Relaxed crystal structures

ZnBe4S5 (I-4), relaxed in r2SCAN:
{"group": "I-4", "cell": {"a": 7.852, "c": 4.98}, "sites": [["Zn", "2a", 0, 0, 0], ["Be", "8g", 0.4009, 0.1959, 1.0017], ["S", "2c", 0, 0.5, 0.25], ["S", "8g", 0.212, 0.1077, 0.2707]]}

ZnB3As3Se (R3m), relaxed in r2SCAN:
{"group": "R3m", "cell": {"a": 7.152, "c": 8.608}, "sites": [["Zn", "3a", 0, 0, 0], ["B", "9b", 0.1717, 0.8283, 0.3422], ["As", "9b", 0.8249, 0.1751, 0.9197], ["Se", "3a", 0, 0, 0.27]]}
